Relaxed structures: P63/mmc RhTe(10-10) on P6/mmm ThIr5(10-10)

4 cells of RhTe(10-10) on 4 of ThIr5(10-10), with [1-21-3] along [1-213]; the film is strained by +2.9% and −2.5% in the plane and −0.2% along its normal. The learned potential PET-MAD placed the film on the substrate, for up to three pairs of terminations. DFT then relaxed up to 6 Å on each side of the interface, with the rest of the substrate held and the rest of the film rigid, and the same atoms of each slab alone.

The interface (60 Ir, 32 Rh, 32 Te and 12 Th atoms), relaxed in r2SCAN+rVV10:
136
Lattice="4.3327 5.281 0 -8.6655 10.5621 0 0 0 40.32" pbc="T T F"
Ir 0 5.269 7.18
Ir -4.333 10.55 7.18
Ir 0 10.55 7.18
Ir -4.333 15.831 7.18
Ir -2.165 4.019 7.66
Ir 2.167 4.019 7.66
Ir -2.165 6.525 7.662
Ir 2.168 6.525 7.662
Ir -6.498 9.3 7.66
Ir -2.165 9.301 7.66
Ir -6.498 11.806 7.662
Ir -2.165 11.806 7.662
Ir 0 2.629 7.828
Ir -4.333 7.91 7.828
Ir 0 7.91 7.828
Ir -4.333 13.191 7.828
Ir -2.166 7.92 9.812
Ir 2.167 7.92 9.812
Ir -6.499 13.201 9.812
Ir -2.166 13.201 9.812
Th -0.019 5.274 9.979
Th 4.313 5.274 9.979
Th -4.352 10.555 9.979
Th -0.019 10.555 9.979
Ir 0.002 2.637 11.328
Ir -4.33 7.918 11.328
Ir 0.002 7.918 11.328
Ir -4.33 13.2 11.328
Ir -2.166 3.961 12.123
Ir 2.166 3.961 12.123
Ir -2.166 6.601 12.123
Ir 2.166 6.601 12.123
Ir -6.499 9.242 12.123
Ir -2.166 9.242 12.123
Ir -6.499 11.882 12.123
Ir -2.166 11.882 12.123
Ir 0 0 12.886
Ir -4.333 5.281 12.886
Ir 0 5.281 12.886
Ir -4.333 10.562 12.886
Th 0.002 2.637 14.382
Ir -2.117 5.259 14.445
Ir 2.169 5.281 14.427
Th -4.329 7.917 14.382
Th 0.034 7.861 14.429
Ir -6.564 10.601 14.445
Ir -2.157 10.577 14.416
Th -4.36 13.285 14.434
Ir -4.327 10.596 15.742
Ir -0.006 10.54 15.787
Ir 0.012 0.083 16.037
Ir -0.012 5.204 16.011
Ir 2.203 3.988 16.736
Ir -2.186 6.578 16.71
Ir 2.118 6.577 16.721
Ir -2.141 9.206 16.716
Ir -6.462 9.26 16.686
Ir -2.205 11.916 16.737
Ir -2.237 3.929 16.789
Ir -6.412 11.916 16.795
Ir -4.333 7.906 17.426
Ir 0.001 2.632 17.472
Ir -0.048 7.826 17.606
Ir -4.278 13.326 17.614
Th -4.157 10.536 18.593
Th -0.183 10.561 18.627
Th -0.396 5.21 18.939
Ir 2.113 2.794 19.032
Ir 2.222 7.768 19.02
Th -8.188 10.651 18.961
Ir -2.276 7.795 19.064
Ir -6.38 8.095 19.076
Te 2.212 5.291 20.739
Te -4.315 7.913 20.741
Te -3.074 3.851 20.981
Te -5.435 12.038 20.96
Rh -2.239 6.261 21.516
Rh -6.252 9.642 21.608
Rh -1.229 2.227 21.913
Rh 1.379 3.083 21.927
Rh -3.44 10.179 21.884
Rh -0.702 10.862 21.897
Rh 0.328 6.955 22.045
Rh -4.485 14.143 22.079
Te -1.584 8.569 22.922
Te -2.595 12.514 22.941
Te -0.504 4.633 22.98
Te -8.022 11.223 22.97
Te -3.684 5.947 24.143
Te -4.849 9.895 24.113
Te 1.741 7.244 24.217
Te -5.931 13.882 24.221
Rh -1.812 4.271 25.292
Rh 3.594 5.58 25.347
Rh -5.609 7.565 25.283
Rh -2.906 8.272 25.252
Rh -0.209 8.949 25.294
Rh -6.719 11.586 25.297
Rh -3.986 12.169 25.264
Rh 0.878 4.982 25.352
Te 0.071 2.642 26.42
Te -1.012 6.602 26.42
Te -7.511 9.243 26.42
Te -2.095 10.563 26.42
Te -3.177 3.961 27.607
Te 2.239 5.281 27.607
Te -4.26 7.922 27.607
Te -5.344 11.883 27.607
Rh -1.285 2.306 28.763
Rh 1.424 2.971 28.764
Rh -2.368 6.267 28.763
Rh 0.341 6.932 28.764
Rh -6.158 9.573 28.764
Rh -3.451 10.228 28.763
Rh -0.742 10.893 28.764
Rh -4.535 14.189 28.763
Te -0.468 4.619 29.834
Te -1.551 8.58 29.834
Te -8.051 11.22 29.834
Te -2.635 12.54 29.834
Te -3.716 5.938 31.119
Te 1.7 7.258 31.119
Te -4.799 9.899 31.119
Te -5.882 13.859 31.119
Rh -1.788 4.309 32.066
Rh 0.855 4.922 32.064
Rh 3.628 5.629 32.066
Rh -5.644 7.563 32.064
Rh -2.871 8.269 32.066
Rh -0.228 8.883 32.064
Rh -6.727 11.524 32.064
Rh -3.955 12.23 32.066
Te 0.075 2.637 33.286
Te -1.008 6.598 33.286
Te -7.507 9.238 33.286
Te -2.091 10.559 33.286

The strained slab of P63/mmc RhTe(10-10) alone (32 Rh and 32 Te atoms), relaxed in r2SCAN+rVV10:
64
Lattice="4.3327 5.281 0 -8.6655 10.5621 0 0 0 25.6" pbc="T T F"
Te -3.13 3.892 6.59
Te 2.284 5.212 6.59
Te -4.211 7.853 6.589
Te -5.299 11.814 6.589
Rh -1.245 2.191 7.794
Rh 1.481 2.951 7.793
Rh -2.326 6.154 7.793
Rh 0.397 6.913 7.793
Rh -6.101 9.552 7.792
Rh -3.412 10.115 7.794
Rh -0.684 10.873 7.792
Rh -4.495 14.075 7.793
Te -0.423 4.552 8.729
Te -1.507 8.514 8.729
Te -8.005 11.154 8.729
Te -2.59 12.474 8.728
Te -3.674 5.875 9.995
Te 1.741 7.194 9.995
Te -4.758 9.835 9.995
Te -5.841 13.796 9.995
Rh -1.774 4.211 11.087
Rh 0.922 4.898 11.091
Rh 3.642 5.532 11.087
Rh -5.577 7.538 11.09
Rh -2.857 8.174 11.086
Rh -0.161 8.859 11.091
Rh -6.66 11.5 11.09
Rh -3.94 12.134 11.087
Te 0.116 2.575 12.209
Te -0.968 6.536 12.209
Te -7.467 9.176 12.209
Te -2.051 10.496 12.209
Te -3.133 3.894 13.396
Te 2.283 5.214 13.396
Te -4.216 7.855 13.396
Te -5.299 11.816 13.396
Rh -1.24 2.24 14.552
Rh 1.469 2.904 14.553
Rh -2.324 6.2 14.552
Rh 0.386 6.865 14.553
Rh -6.114 9.506 14.553
Rh -3.407 10.161 14.552
Rh -0.698 10.826 14.553
Rh -4.49 14.122 14.552
Te -0.424 4.552 15.623
Te -1.507 8.513 15.623
Te -8.006 11.153 15.623
Te -2.59 12.474 15.623
Te -3.671 5.871 16.908
Te 1.745 7.191 16.908
Te -4.755 9.832 16.908
Te -5.838 13.793 16.908
Rh -1.744 4.242 17.855
Rh 0.9 4.855 17.853
Rh 3.672 5.562 17.855
Rh -5.599 7.496 17.853
Rh -2.827 8.202 17.855
Rh -0.183 8.816 17.853
Rh -6.682 11.457 17.853
Rh -3.91 12.163 17.855
Te 0.12 2.57 19.075
Te -0.964 6.531 19.075
Te -7.463 9.171 19.075
Te -2.047 10.492 19.075

The interface (60 Ir, 32 Rh, 32 Te and 12 Th atoms), relaxed in r2SCAN+rVV10:
136
Lattice="4.3327 5.281 0 -8.6655 10.5621 0 0 0 40.32" pbc="T T F"
Ir -2.169 5.432 7.169
Ir 2.163 5.432 7.169
Ir -6.502 10.713 7.169
Ir -2.169 10.713 7.169
Th -0.038 2.402 7.419
Th -4.371 7.683 7.419
Th -0.038 7.683 7.419
Th -4.371 12.964 7.419
Ir -0.003 5.081 8.588
Ir -4.336 10.362 8.588
Ir -0.003 10.362 8.588
Ir -4.336 15.643 8.588
Ir -2.175 3.677 9.194
Ir 2.158 3.677 9.194
Ir -6.508 8.958 9.194
Ir -2.175 8.958 9.194
Ir -2.176 6.298 9.629
Ir 2.157 6.298 9.629
Ir -6.508 11.579 9.629
Ir -2.176 11.579 9.629
Ir -0.003 2.53 10.255
Ir -4.336 7.811 10.255
Ir -0.003 7.811 10.255
Ir -4.336 13.092 10.255
Ir -2.174 2.683 11.68
Ir 2.159 2.683 11.68
Ir -6.507 7.964 11.68
Ir -2.174 7.964 11.68
Th -0.057 5.22 11.768
Th 4.276 5.22 11.768
Th -4.39 10.501 11.768
Th -0.057 10.501 11.768
Ir 0 2.641 13.219
Ir -4.333 7.922 13.219
Ir 0 7.922 13.219
Ir -4.333 13.203 13.219
Ir -2.166 3.961 13.982
Ir 2.166 3.961 13.982
Ir -2.166 6.601 13.982
Ir 2.166 6.601 13.982
Ir -6.499 9.242 13.982
Ir -2.166 9.242 13.982
Ir -6.499 11.882 13.982
Ir -2.166 11.882 13.982
Ir -4.318 5.272 14.68
Ir 4.323 5.288 14.687
Ir 0.014 5.238 15.043
Ir -4.322 10.533 14.984
Th -0.123 7.958 16.14
Th -4.337 13.367 16.243
Th 0.015 2.557 16.265
Ir -2.312 5.278 16.288
Th -4.403 7.759 16.302
Ir -1.999 10.481 16.26
Ir -6.657 10.604 16.311
Ir 2.335 5.447 16.405
Ir -4.337 10.553 17.514
Ir 0.089 5.389 17.767
Ir -0.084 10.392 18.239
Ir -8.543 10.587 18.227
Ir -2.096 3.705 18.325
Ir -2.28 11.847 18.352
Ir 2.208 3.934 18.499
Ir -6.277 9.146 18.507
Ir -2.457 9.093 18.479
Ir -2.229 6.447 18.591
Ir -6.23 11.886 18.614
Ir 0.047 7.905 19.012
Ir 2.175 6.481 19.089
Ir 0.109 2.617 19.304
Ir -4.28 13.427 19.29
Ir -4.41 7.484 19.442
Te -0.687 4.919 20.247
Te -7.751 11.028 20.707
Te -1.603 8.633 20.863
Te -2.486 12.262 20.882
Rh -6.402 13.263 20.942
Rh -5.685 9.252 21.195
Rh 0.605 6.705 21.537
Rh -1.056 1.831 21.665
Rh -2.259 6.345 21.83
Rh -0.547 10.717 21.98
Rh -4.113 14.162 21.985
Rh -3.336 10.204 22.153
Te 2.241 4.889 22.59
Te -2.92 3.805 22.809
Te -5.24 11.812 22.88
Te -4.156 7.829 22.964
Te 0.086 2.426 24.017
Te -0.706 6.454 23.97
Te -7.339 9.162 24.23
Te -1.832 10.422 24.23
Rh 1.14 4.685 25.008
Rh 0.032 8.741 25.146
Rh -6.569 11.535 25.142
Rh -1.609 4.169 25.221
Rh -5.43 7.468 25.263
Rh -2.704 8.156 25.294
Rh -3.835 12.142 25.288
Rh 3.744 5.493 25.368
Te -3.502 5.812 26.347
Te 1.914 7.132 26.347
Te -4.585 9.773 26.347
Te -5.669 13.734 26.347
Te -0.251 4.491 27.534
Te -1.334 8.452 27.534
Te -7.834 11.092 27.534
Te -2.418 12.413 27.534
Rh -1.066 2.181 28.691
Rh 1.641 2.836 28.689
Rh -2.149 6.142 28.691
Rh 0.558 6.797 28.689
Rh -5.942 9.438 28.689
Rh -3.232 10.103 28.691
Rh -0.526 10.758 28.689
Rh -4.316 14.063 28.691
Te -2.958 3.829 29.761
Te 2.458 5.149 29.761
Te -4.042 7.789 29.761
Te -5.125 11.75 29.761
Te 0.293 2.507 31.045
Te -0.79 6.468 31.045
Te -7.289 9.108 31.045
Te -1.873 10.429 31.045
Rh -1.635 4.132 31.991
Rh 1.138 4.838 31.993
Rh 3.781 5.452 31.991
Rh -5.362 7.479 31.993
Rh -2.718 8.093 31.991
Rh 0.054 8.799 31.993
Rh -6.445 11.44 31.993
Rh -3.801 12.053 31.991
Te -3.498 5.808 33.213
Te 1.918 7.128 33.213
Te -4.582 9.768 33.213
Te -5.665 13.729 33.213
